Relaxed surfaces of CaV3O4 (Cmmm)

Miller indices refer to the conventional cell with roughly a = 8.8 Å, b = 6.3 Å, c = 3.1 Å. A slab's termination, or an adsorbate's site, needn't be the most stable one. Unless it was free, the lattice is the bulk crystal's, which may come from another functional.

A (021) slab with CO added as an adsorbate (1 C, 8 Ca, 33 O and 24 V atoms), relaxed in r2SCAN+U with the first 16 atoms held:
66
Lattice="8.8515 0 0 0 8.8575 0 0 0 21.8011" pbc="T T F"
O 4.411 0.097 6.232
Ca 0.003 2.212 6.18
O 8.838 4.524 6.232
Ca 4.431 6.642 6.18
O 2.284 2.235 6.375
V 4.439 2.238 6.392
O 6.572 2.237 6.407
O 4.415 4.381 6.376
V 6.62 4.424 6.438
V 0.015 6.666 6.39
O 2.149 6.663 6.404
O 6.711 6.666 6.375
O 8.84 8.808 6.374
V 2.194 8.851 6.438
V 6.624 0.04 6.465
V 2.199 4.466 6.465
Ca 4.421 0.023 8.534
V 2.199 2.225 8.502
O 8.847 2.175 8.546
O 4.419 2.327 8.482
Ca 8.846 4.449 8.534
O 4.417 6.605 8.548
V 6.623 6.655 8.502
O 8.847 6.754 8.478
O 2.122 0.034 8.55
O 6.718 0.032 8.56
V 8.845 0.043 8.553
V 6.649 2.273 8.557
O 2.292 4.464 8.555
V 4.419 4.473 8.555
O 6.548 4.467 8.555
V 2.223 6.7 8.578
V 6.652 0.025 10.742
O 2.123 2.26 10.742
O 6.718 2.267 10.74
V 8.846 2.255 10.746
V 2.226 4.453 10.734
V 4.409 6.684 10.748
O 6.539 6.689 10.737
V 2.198 0.072 10.79
O 8.847 0.125 10.755
Ca 4.421 2.279 10.765
O 8.844 4.403 10.819
V 6.624 4.502 10.797
O 4.422 4.555 10.757
O 2.279 6.695 10.805
Ca 8.846 6.708 10.757
O 4.421 8.831 10.816
V 6.629 2.258 12.836
O 2.15 4.496 12.845
O 2.29 0.052 12.889
V 4.447 0.063 12.904
O 6.58 0.061 12.892
V 2.199 2.3 12.86
O 8.845 2.346 12.928
V 0.017 4.489 12.907
O 6.713 4.489 12.926
V 6.627 6.732 12.852
O 4.418 6.778 12.89
O 8.819 6.627 13.023
V 2.222 6.682 12.97
Ca 0.01 0.078 13.135
O 4.412 2.205 13.065
Ca 4.431 4.513 13.139
C 2.235 6.652 14.986
O 2.253 6.625 16.136

A (021) slab with CO added as an adsorbate (1 C, 8 Ca, 33 O and 24 V atoms, net moment 0.1 μB), relaxed in r2SCAN+U with the first 16 atoms held:
66
Lattice="8.8515 0 0 0 8.8575 0 0 0 21.8011" pbc="T T F"
O 4.411 0.097 6.232
Ca 0.003 2.212 6.18
O 8.838 4.524 6.232
Ca 4.431 6.642 6.18
O 2.284 2.235 6.375
V 4.439 2.238 6.392
O 6.572 2.237 6.407
O 4.415 4.381 6.376
V 6.62 4.424 6.438
V 0.015 6.666 6.39
O 2.149 6.663 6.404
O 6.711 6.666 6.375
O 8.84 8.808 6.374
V 2.194 8.851 6.438
V 6.624 0.04 6.465
V 2.199 4.466 6.465
Ca 4.421 0.021 8.537
V 2.198 2.225 8.503
O 8.847 2.176 8.547
O 4.419 2.326 8.482
Ca 8.847 4.452 8.537
O 4.422 6.603 8.547
V 6.625 6.655 8.503
O 8.846 6.755 8.48
O 2.122 0.038 8.552
O 6.719 0.032 8.559
V 8.845 0.044 8.555
V 6.65 2.273 8.558
O 2.293 4.459 8.56
V 4.42 4.472 8.556
O 6.549 4.467 8.554
V 2.224 6.702 8.558
V 6.654 0.024 10.745
O 2.123 2.261 10.749
O 6.722 2.267 10.741
V 8.847 2.252 10.749
V 2.225 4.454 10.745
O 2.294 6.695 10.742
V 4.421 6.684 10.748
O 6.549 6.688 10.75
V 2.192 0.073 10.8
O 8.848 0.127 10.751
Ca 4.423 2.276 10.767
O 8.847 4.403 10.818
V 6.625 4.501 10.8
O 4.423 4.553 10.757
Ca 8.848 6.714 10.769
O 4.419 8.83 10.818
V 6.629 2.25 12.841
V 2.196 6.687 12.841
O 2.291 0.057 12.918
V 4.437 0.055 12.904
O 6.565 0.059 12.88
V 2.191 2.292 12.869
O 8.842 2.35 12.913
V 0.012 4.486 12.904
O 2.144 4.487 12.89
O 6.712 4.487 12.926
V 6.627 6.73 12.87
O 4.417 6.775 12.925
O 4.416 2.196 13.064
Ca 4.429 4.509 13.129
O 8.841 6.616 13.061
Ca 0.002 0.081 13.192
C 8.806 8.852 15.896
O 8.795 8.742 17.027

A (021) slab with CO added as an adsorbate (1 C, 8 Ca, 33 O and 24 V atoms), relaxed in r2SCAN+U with the first 16 atoms held:
66
Lattice="8.8515 0 0 0 8.8575 0 0 0 21.8011" pbc="T T F"
O 4.411 0.097 6.232
Ca 0.003 2.212 6.18
O 8.838 4.524 6.232
Ca 4.431 6.642 6.18
O 2.284 2.235 6.375
V 4.439 2.238 6.392
O 6.572 2.237 6.407
O 4.415 4.381 6.376
V 6.62 4.424 6.438
V 0.015 6.666 6.39
O 2.149 6.663 6.404
O 6.711 6.666 6.375
O 8.84 8.808 6.374
V 2.194 8.851 6.438
V 6.624 0.04 6.465
V 2.199 4.466 6.465
Ca 4.421 0.021 8.535
V 2.199 2.226 8.502
O 8.848 2.178 8.544
O 4.418 2.326 8.481
O 4.422 6.604 8.545
V 6.625 6.655 8.5
O 8.846 6.754 8.476
O 2.123 0.037 8.554
O 6.718 0.033 8.56
V 8.845 0.044 8.553
V 6.649 2.273 8.555
Ca 8.847 4.45 8.552
O 2.29 4.46 8.561
V 4.418 4.472 8.555
O 6.549 4.467 8.553
V 2.225 6.7 8.555
V 6.652 0.025 10.742
O 2.122 2.26 10.75
O 6.718 2.265 10.736
V 8.845 2.262 10.743
O 2.293 6.695 10.739
V 4.419 6.682 10.746
O 6.548 6.69 10.741
V 2.2 0.071 10.797
O 8.85 0.129 10.752
Ca 4.421 2.277 10.763
V 2.21 4.455 10.75
V 6.625 4.502 10.792
O 4.417 4.551 10.755
Ca 8.848 6.707 10.754
O 4.421 8.83 10.818
O 8.837 4.415 10.891
V 6.627 2.251 12.83
V 2.205 6.684 12.835
O 2.289 0.056 12.925
V 4.448 0.054 12.91
O 6.581 0.055 12.89
V 2.204 2.29 12.867
O 8.845 2.346 12.89
O 2.137 4.483 12.864
O 6.738 4.481 12.899
V 6.631 6.719 12.855
O 4.421 6.77 12.926
O 8.847 6.617 13.018
Ca 0.009 0.074 13.123
O 4.414 2.203 13.062
V 0.029 4.456 13.07
Ca 4.437 4.51 13.125
C 0.046 4.399 15.082
O 0.041 4.337 16.233

A (021) slab with H2O added as an adsorbate (8 Ca, 2 H, 33 O and 24 V atoms), relaxed in r2SCAN+U with the first 16 atoms held:
67
Lattice="8.8515 0 0 0 8.8575 0 0 0 21.8011" pbc="T T F"
O 4.411 0.097 6.232
Ca 0.003 2.212 6.18
O 8.838 4.524 6.232
Ca 4.431 6.642 6.18
O 2.284 2.235 6.375
V 4.439 2.238 6.392
O 6.572 2.237 6.407
O 4.415 4.381 6.376
V 6.62 4.424 6.438
V 0.015 6.666 6.39
O 2.149 6.663 6.404
O 6.711 6.666 6.375
O 8.84 8.808 6.374
V 2.194 8.851 6.438
V 6.624 0.04 6.465
V 2.199 4.466 6.465
Ca 4.42 0.021 8.534
V 2.198 2.225 8.502
O 8.846 2.176 8.545
O 4.418 2.326 8.482
Ca 8.847 4.453 8.534
O 4.424 6.604 8.544
V 6.627 6.655 8.504
O 8.846 6.755 8.491
O 2.123 0.037 8.556
O 6.718 0.032 8.561
V 8.845 0.042 8.554
V 6.648 2.273 8.557
O 2.293 4.459 8.555
V 4.419 4.472 8.555
O 6.549 4.467 8.556
V 2.226 6.7 8.56
V 6.645 0.025 10.74
O 2.117 2.256 10.744
O 6.714 2.266 10.741
V 8.841 2.259 10.74
V 2.224 4.454 10.737
O 2.297 6.696 10.737
V 4.423 6.684 10.742
V 2.202 0.068 10.802
O 8.846 0.122 10.752
Ca 4.416 2.28 10.764
O 8.839 4.407 10.817
V 6.619 4.502 10.801
O 4.421 4.553 10.757
Ca 0.007 6.702 10.784
O 6.558 6.689 10.753
O 4.419 8.831 10.818
V 6.604 2.26 12.837
O 2.28 0.069 12.937
V 4.437 0.066 12.907
O 6.566 0.065 12.89
V 2.196 2.301 12.861
O 8.828 2.35 12.92
V 0.002 4.462 12.905
O 2.137 4.473 12.861
O 6.697 4.484 12.933
V 2.244 6.675 12.881
V 6.595 6.728 12.871
O 4.428 6.779 12.915
Ca 8.843 0.11 13.084
O 4.405 2.204 13.071
Ca 4.411 4.515 13.139
O 8.808 6.629 13.131
H 0.803 6.653 14.574
O 1.699 6.634 15.047
H 1.86 7.52 15.387

A (021) slab with H2O added as an adsorbate (8 Ca, 2 H, 33 O and 24 V atoms), relaxed in r2SCAN+U with the first 16 atoms held:
67
Lattice="8.8515 0 0 0 8.8575 0 0 0 21.8011" pbc="T T F"
O 4.411 0.097 6.232
Ca 0.003 2.212 6.18
O 8.838 4.524 6.232
Ca 4.431 6.642 6.18
O 2.284 2.235 6.375
V 4.439 2.238 6.392
O 6.572 2.237 6.407
O 4.415 4.381 6.376
V 6.62 4.424 6.438
V 0.015 6.666 6.39
O 2.149 6.663 6.404
O 6.711 6.666 6.375
O 8.84 8.808 6.374
V 2.194 8.851 6.438
V 6.624 0.04 6.465
V 2.199 4.466 6.465
O 2.122 0.036 8.549
Ca 4.421 0.023 8.534
V 2.198 2.226 8.502
O 8.845 2.174 8.547
O 4.418 2.326 8.481
Ca 8.847 4.451 8.534
O 4.426 6.604 8.544
V 6.627 6.654 8.503
O 8.846 6.755 8.492
O 6.719 0.031 8.562
V 8.845 0.043 8.557
V 6.647 2.273 8.558
O 2.293 4.46 8.552
V 4.419 4.472 8.555
O 6.548 4.467 8.555
V 2.23 6.7 8.562
V 6.651 0.022 10.747
O 2.112 2.261 10.737
O 6.71 2.263 10.744
V 8.836 2.254 10.739
V 2.22 4.46 10.737
O 2.303 6.696 10.736
V 4.423 6.683 10.737
V 2.204 0.069 10.792
O 8.847 0.118 10.771
Ca 4.41 2.283 10.76
O 8.828 4.413 10.817
V 6.61 4.499 10.804
O 4.416 4.555 10.76
Ca 0.017 6.706 10.768
O 6.568 6.686 10.763
O 4.429 8.832 10.816
V 6.577 2.24 12.839
O 2.113 4.471 12.847
O 2.291 0.1 12.896
V 4.435 0.073 12.906
O 6.576 0.052 12.897
V 2.199 2.303 12.854
O 8.82 2.328 12.923
V 8.833 4.396 12.9
O 6.67 4.469 12.931
V 2.275 6.696 12.941
V 6.513 6.724 12.875
O 4.416 6.785 12.919
Ca 0.02 0.128 13.145
O 4.396 2.205 13.067
O 8.719 6.591 13.118
Ca 4.38 4.508 13.162
H 0.307 6.641 14.041
O 1.586 6.695 14.896
H 1.862 7.374 15.515

A (021) slab (8 Ca, 32 O and 24 V atoms), relaxed in r2SCAN+U with the first 16 atoms held:
64
Lattice="8.8515 0 0 0 8.8575 0 0 0 21.8011" pbc="T T F"
O 4.411 0.097 6.232
Ca 0.003 2.212 6.18
O 8.838 4.524 6.232
Ca 4.431 6.642 6.18
O 2.284 2.235 6.375
V 4.439 2.238 6.392
O 6.572 2.237 6.407
O 4.415 4.381 6.376
V 6.62 4.424 6.438
V 0.015 6.666 6.39
O 2.149 6.663 6.404
O 6.711 6.666 6.375
O 8.84 8.808 6.374
V 2.194 8.851 6.438
V 6.624 0.04 6.465
V 2.199 4.466 6.465
Ca 4.421 0.022 8.536
V 2.198 2.224 8.504
O 8.847 2.175 8.546
O 4.419 2.326 8.483
Ca 8.847 4.45 8.535
O 4.422 6.604 8.546
V 6.624 6.655 8.503
O 8.845 6.755 8.481
O 2.123 0.037 8.555
O 6.718 0.032 8.561
V 8.845 0.043 8.553
V 6.649 2.274 8.556
O 2.292 4.46 8.562
V 4.419 4.472 8.556
O 6.549 4.466 8.555
V 2.224 6.702 8.555
V 6.651 0.029 10.743
O 2.123 2.261 10.747
O 6.719 2.267 10.74
V 8.846 2.254 10.746
V 2.224 4.456 10.742
O 2.29 6.695 10.74
V 4.419 6.685 10.748
O 6.547 6.69 10.746
V 2.198 0.07 10.802
O 8.848 0.123 10.754
Ca 4.421 2.277 10.767
O 8.845 4.401 10.818
V 6.624 4.5 10.8
O 4.422 4.553 10.756
Ca 8.846 6.704 10.765
O 4.419 8.83 10.821
V 6.625 2.26 12.837
V 2.198 6.687 12.837
O 2.284 0.06 12.928
V 4.44 0.062 12.912
O 6.574 0.064 12.894
V 2.195 2.303 12.864
O 8.841 2.345 12.927
V 0.014 4.488 12.909
O 2.147 4.491 12.896
O 6.71 4.49 12.926
V 6.619 6.734 12.862
O 4.413 6.778 12.927
Ca 0.004 0.083 13.121
O 4.413 2.204 13.069
Ca 4.429 4.515 13.121
O 8.835 6.63 13.066
